Relaxed structures: amorphous Co65Fe18Ta17

A learned potential made each cell by melting and quenching, and DFT then relaxed it at 0 K.

A cell of the glass, with its volume free (Co65Fe18Ta17), relaxed in r2SCAN:
100
Lattice="10.704 0 0 0 10.704 0 0 0 10.704" pbc="T T T"
Ta 6.403 4.538 0.044
Fe 8.644 5.842 0.325
Fe 6.384 2.019 0.361
Co 1.731 6.217 0.467
Co 5.607 6.848 0.501
Fe 6.863 10.447 0.512
Co 10.578 1.839 0.552
Ta 7.749 8.186 0.588
Co 10.283 7.451 0.953
Co 4.121 2.824 1.068
Co 8.409 3.241 1.086
Co 1.82 8.552 1.264
Ta 10.623 4.419 1.39
Ta 4.73 9.029 1.604
Co 1.816 2.375 1.722
Co 3.12 0.269 1.834
Co 2.673 4.598 1.783
Co 9.129 10.018 1.928
Co 0.843 10.7 1.876
Co 3.493 6.913 1.981
Co 4.893 5.108 2.061
Co 7.798 1.273 2.209
Co 7.563 5.325 2.41
Co 6.293 3.297 2.528
Ta 5.335 1.04 2.583
Co 6.928 9.528 2.82
Co 6.142 7.147 2.93
Ta 1.155 6.562 3.014
Fe 8.714 7.448 2.973
Co 0.061 8.728 3.02
Ta 10.08 1.643 3.076
Co 3.844 3.116 3.495
Co 1.352 3.828 3.517
Fe 2.484 9.17 3.477
Fe 9.746 5.048 3.651
Ta 2.121 1.248 3.998
Co 3.152 5.387 4.071
Co 4.179 7.464 4.202
Ta 8.083 3.228 4.339
Fe 4.584 10.062 4.341
Co 7.349 0.5 4.404
Ta 5.571 4.864 4.477
Co 8.877 9.342 4.556
Co 0.44 10.216 4.662
Co 7.711 6.222 4.849
Co 5.667 2.266 4.894
Co 10.024 7.276 5.048
Co 6.548 8.496 4.962
Fe 0.034 3.165 5.185
Co 1.028 5.442 5.3
Co 1.616 7.896 5.336
Co 9.472 0.945 5.558
Co 2.691 3.553 5.711
Co 3.65 1.394 5.866
Co 9.395 5.154 6.006
Fe 2.407 10.095 6.025
Co 4.206 8.499 6.237
Co 5.611 0.083 6.257
Fe 3.016 6.198 6.423
Co 0.911 1.378 6.478
Co 7.359 1.674 6.499
Co 6.997 4.095 6.453
Fe 6.133 6.549 6.641
Fe 7.846 9.992 6.597
Co 8.324 7.642 6.888
Co 9.313 2.968 7.06
Ta 10.427 9.245 7.105
Co 5.182 2.535 7.242
Fe 0.268 6.744 7.299
Ta 0.821 4.166 7.521
Co 6.078 8.77 7.591
Co 2.392 8.329 7.779
Co 2.624 2.129 7.926
Co 3.571 4.355 7.896
Fe 9.213 0.763 8.057
Ta 4.03 10.669 8.226
Co 5.738 4.853 8.316
Ta 8.502 5.352 8.279
Co 4.522 6.986 8.354
Fe 1.424 10.519 8.427
Co 6.451 0.47 8.714
Ta 7.354 2.761 8.751
Co 2.229 6.073 8.794
Co 0.365 1.881 8.889
Co 8.03 9.464 8.973
Co 6.91 7.066 9.143
Co 9.409 7.623 9.183
Fe 4.51 2.618 9.466
Fe 1.023 8.019 9.616
Co 9.656 3.548 9.724
Fe 0.008 5.711 9.682
Co 5.453 8.973 9.825
Ta 1.906 3.676 10.129
Co 3.972 5.141 10.288
Co 3.46 7.525 10.318
Co 2.796 9.692 10.255
Ta 10.37 10.04 10.311
Co 8.56 1.118 10.351
Co 2.265 1.214 10.362
Co 4.629 0.492 10.682

A cell of the glass, with its volume free (Co65Fe18Ta17), relaxed in r2SCAN:
100
Lattice="10.7089 0 0 0 10.7089 0 0 0 10.7089" pbc="T T T"
Co 4.443 1.544 0.005
Co 0.08 6.987 0.121
Ta 10.623 10.032 0.243
Co 8.976 1.428 0.39
Co 2.473 6.456 0.461
Fe 2.23 2.486 0.592
Co 7.964 9.91 0.842
Co 6.089 2.887 0.946
Ta 10.479 3.809 0.856
Co 6.709 7.71 1.313
Co 3.75 8.405 1.253
Co 5.498 10.028 1.291
Ta 2.784 10.662 1.458
Co 4.818 6.174 1.64
Co 2.264 4.549 1.701
Co 1.365 8.409 1.672
Co 0.344 1.534 1.76
Co 8.841 5.646 1.8
Fe 6.9 1.05 2.068
Co 6.646 4.788 2.063
Fe 8.518 2.97 2.345
Ta 9.332 8.275 2.339
Co 4.357 1.756 2.35
Ta 0.576 6.17 2.528
Co 9.156 0.441 2.605
Fe 4.384 4.024 2.582
Co 2.945 6.869 2.848
Co 2.089 2.579 3.01
Co 0.719 10.274 3.005
Co 7.23 9.525 3.134
Fe 7.21 6.713 3.449
Co 10.648 3.883 3.522
Ta 5.086 8.178 3.49
Co 2.769 9.225 3.558
Fe 5.067 0.09 3.69
Fe 6.339 2.715 3.839
Co 2.568 4.888 3.989
Co 7.973 4.463 4.124
Co 5.062 5.602 4.192
Co 0.763 8.092 4.201
Co 9.539 6.334 4.303
Co 2.841 0.814 4.363
Co 9.671 9.867 4.428
Fe 0.396 1.409 4.561
Co 8.995 2.222 4.597
Co 7.442 0.58 4.69
Co 3.993 3.01 4.667
Co 8.12 8.315 4.975
Co 3.027 7.305 5.079
Co 1.674 3.247 5.385
Co 0.925 5.887 5.426
Fe 6.312 9.519 5.626
Fe 3.808 9.512 5.676
Co 1.113 10.119 5.716
Fe 7.729 6.236 5.925
Co 5.542 7.279 5.967
Ta 5.247 1.239 6.086
Ta 6.012 4.248 6.105
Ta 9.772 4.327 6.088
Co 10.049 7.869 6.189
Ta 3.279 5.284 6.435
Fe 7.807 2.439 6.535
Fe 2.33 1.322 6.729
Ta 9.17 10.605 6.666
Co 1.627 8.105 6.825
Co 10.659 1.924 6.967
Co 4.011 3.077 7.104
Co 7.845 8.603 7.51
Co 1.436 3.778 7.613
Co 3.816 7.53 7.567
Co 2.857 9.921 7.74
Co 6.885 0.298 7.775
Fe 5.273 9.293 7.8
Co 8.935 6.401 7.876
Co 7.677 4.458 8.098
Ta 0.615 6.155 8.142
Fe 6.55 6.772 8.15
Co 0.575 10.527 8.186
Co 4.38 0.891 8.386
Co 5.062 5.074 8.366
Co 10.245 8.501 8.526
Co 9.974 3.796 8.559
Co 8.576 1.902 8.691
Ta 5.972 2.774 8.754
Co 2.921 5.938 8.93
Co 2.956 2.821 9.091
Co 8.757 10.321 9.274
Fe 0.18 1.872 9.601
Fe 2.262 0.602 9.655
Ta 2.04 8.489 9.706
Co 6.574 9.239 9.716
Co 1.402 4.48 9.979
Co 9.328 5.416 9.983
Ta 4.874 7.356 10.038
Co 4.221 9.895 9.968
Co 6.692 0.822 10.22
Ta 8.472 7.762 10.18
Co 6.698 5.54 10.437
Fe 8.028 3.498 10.493
Ta 4.195 4.405 10.626

A cell of the glass, with its volume free (Co65Fe18Ta17), relaxed in r2SCAN:
100
Lattice="10.6944 0 0 0 10.6944 0 0 0 10.6944" pbc="T T T"
Co 6.066 4.817 0.1
Co 9.371 7.863 0.148
Co 6.088 10.358 0.156
Ta 5.684 7.357 0.344
Ta 6.58 2.133 0.533
Fe 8.512 3.917 0.532
Co 8.51 10.626 0.64
Co 0.995 7.408 0.81
Fe 10.642 4.917 0.942
Co 2.044 1.003 1.155
Co 8.03 6.166 1.152
Ta 10.208 2.064 1.291
Ta 4.001 3.227 1.306
Fe 2.344 5.435 1.521
Co 4.474 0.729 1.615
Fe 3.399 7.773 1.728
Ta 0.046 9.66 1.68
Fe 7.717 8.598 1.837
Co 4.646 5.55 1.926
Co 1.559 3.206 2.12
Co 5.258 9.265 2.133
Co 6.822 0.295 2.368
Fe 6.798 4.448 2.356
Co 9.937 6.96 2.351
Co 8.076 2.404 2.617
Co 2.696 9.975 2.604
Co 9.292 4.435 2.953
Co 5.644 2.464 3.091
Co 5.767 7.188 3.098
Co 9.098 0.253 3.163
Co 1.53 7.602 3.184
Co 0.821 0.887 3.27
Co 0.856 5.277 3.297
Co 3.106 1.681 3.364
Co 9.101 8.692 3.74
Co 3.329 3.989 3.8
Fe 3.426 6.32 3.804
Fe 4.916 0.171 3.948
Co 3.993 8.638 4.045
Co 5.495 4.936 4.24
Ta 7.865 6.471 4.166
Fe 1 3.075 4.291
Fe 7.19 1.21 4.543
Co 9.555 2.166 4.577
Ta 6.777 9.177 4.567
Ta 0.526 9.412 4.633
Co 10.401 6.85 4.737
Ta 7.561 3.723 5.063
Co 4.872 2.253 5.205
Co 10.039 4.611 5.257
Ta 2.824 0.119 5.448
Ta 1.864 5.429 5.636
Co 8.923 0.031 5.676
Co 2.467 8.04 5.668
Co 0.561 1.03 5.758
Co 2.704 2.635 5.89
Ta 4.876 6.979 5.949
Co 4.185 4.558 6.11
Co 9.018 8.478 6.081
Co 4.699 9.381 6.314
Co 6.279 0.291 6.489
Co 6.61 5.362 6.609
Fe 0.615 3.158 6.722
Co 0.564 7.517 6.847
Co 7.825 1.938 6.944
Ta 8.848 6.087 6.956
Co 5.665 2.998 7.215
Co 6.913 8.129 7.162
Co 4.169 1.068 7.414
Co 9.227 3.644 7.353
Fe 0.232 9.778 7.365
Fe 9.959 1.281 7.762
Co 0.489 5.275 7.756
Co 2.804 6.417 7.84
Fe 1.798 1.157 7.854
Co 8.144 10.282 7.875
Ta 2.849 9.142 8.019
Ta 2.787 3.758 8.157
Fe 5.069 5.344 8.358
Co 9.204 8.052 8.399
Fe 4.996 7.704 8.605
Co 5.49 9.94 8.574
Co 6.382 1.341 8.824
Ta 7.362 3.939 8.866
Co 7.251 6.546 9.115
Co 0.654 7.657 9.157
Fe 10.489 3.403 9.384
Co 4.845 3.154 9.472
Co 9.524 5.63 9.519
Co 8.66 1.709 9.645
Co 9.925 10.003 9.594
Fe 7.455 8.934 9.699
Co 1.401 5.507 9.837
Ta 3.658 1.028 9.861
Co 0.653 1.082 9.899
Co 2.943 7.384 10.086
Co 3.742 5.254 10.247
Co 1.623 9.593 10.288
Co 1.967 3.153 10.478
Co 3.976 9.378 10.666

A cell of the glass, with its volume free (Co65Fe18Ta17), relaxed in r2SCAN:
100
Lattice="10.7158 0 0 0 10.7158 0 0 0 10.7158" pbc="T T T"
Co 6.474 9.057 0.025
Ta 8.202 0.802 0.057
Ta 1.982 4.792 0.119
Co 4.42 1.11 0.155
Ta 0.6 7.708 0.273
Co 9.978 5.269 0.588
Ta 4.783 5.87 0.874
Ta 2.234 10.066 0.9
Co 2.203 1.96 1.08
Co 6.359 3.052 1.085
Fe 10.305 9.776 1.329
Co 6.094 0.249 1.368
Co 8.873 3.285 1.365
Co 4.497 8.967 1.494
Ta 10.588 1.456 1.607
Co 7.383 5.292 1.591
Fe 3.906 3.224 1.811
Co 8.046 9.496 1.824
Co 2.682 7.219 1.878
Co 0.6 3.792 2.013
Fe 9.098 7.273 2.032
Fe 6.462 7.802 2.22
Co 0.71 6.147 2.354
Co 7.994 1.291 2.504
Fe 3.849 0.669 2.646
Fe 0.769 8.489 2.876
Co 5.38 4.574 2.991
Co 2.841 4.964 3.04
Co 9.388 5.038 2.989
Co 1.214 0.167 3.167
Co 5.755 1.971 3.179
Co 7.517 3.532 3.311
Co 4.452 6.963 3.319
Co 3.09 9.074 3.411
Co 6.438 10.259 3.542
Fe 1.819 2.512 3.678
Co 8.158 8.392 3.983
Ta 9.47 10.445 3.967
Ta 9.76 2.689 4.056
Ta 7.199 5.951 4.147
Co 0.665 4.728 4.254
Co 4.059 2.955 4.419
Co 2.103 6.807 4.433
Ta 10.153 6.993 4.679
Co 2.849 0.66 4.815
Co 5.887 8.008 4.802
Co 7.516 1.534 4.869
Co 4.596 9.918 4.957
Co 4.529 5.388 5.068
Fe 1.381 9.342 5.108
Fe 6.328 3.622 5.385
Co 0.382 0.957 5.545
Co 2.543 4.18 5.549
Co 3.66 7.93 5.698
Fe 5.071 1.281 5.775
Co 8.994 4.853 5.772
Ta 7.246 9.949 5.94
Co 0.483 3.286 6.147
Co 7.921 7.252 6.068
Co 9.769 9.06 6.179
Co 8.966 2.512 6.53
Co 0.825 5.588 6.459
Co 2.543 1.924 6.681
Co 2.99 5.982 6.888
Co 1.354 7.954 6.906
Ta 5.663 6.454 6.958
Fe 3.218 10.22 7.085
Co 6.866 1.623 7.22
Co 9.877 6.886 7.301
Co 5.314 9.216 7.325
Ta 4.505 3.574 7.411
Co 0.948 10.506 7.4
Co 7.275 3.862 7.608
Ta 9.154 0.154 7.802
Fe 0.256 2.031 8.016
Co 3.532 7.886 8.101
Co 7.804 5.929 8.168
Fe 4.666 1.115 8.328
Co 1.968 3.965 8.255
Ta 7.772 8.379 8.27
Ta 10.108 4.545 8.354
Co 10.457 8.747 8.586
Co 1.328 6.481 8.833
Fe 6.629 10.632 8.936
Co 8.714 2.328 8.961
Co 3.68 5.616 9.063
Fe 1.915 9.272 9.133
Ta 2.352 1.482 9.327
Co 5.506 7.385 9.309
Co 5.912 4.955 9.413
Co 6.291 2.482 9.494
Co 9.513 6.721 9.637
Fe 4.275 9.729 9.668
Co 0.008 0.302 9.879
Co 4.079 3.406 10.062
Fe 8.044 4.252 10.137
Co 0.137 3.002 10.305
Co 8.938 9.092 10.325
Co 3.159 7.57 10.391
Fe 7.425 6.862 10.641
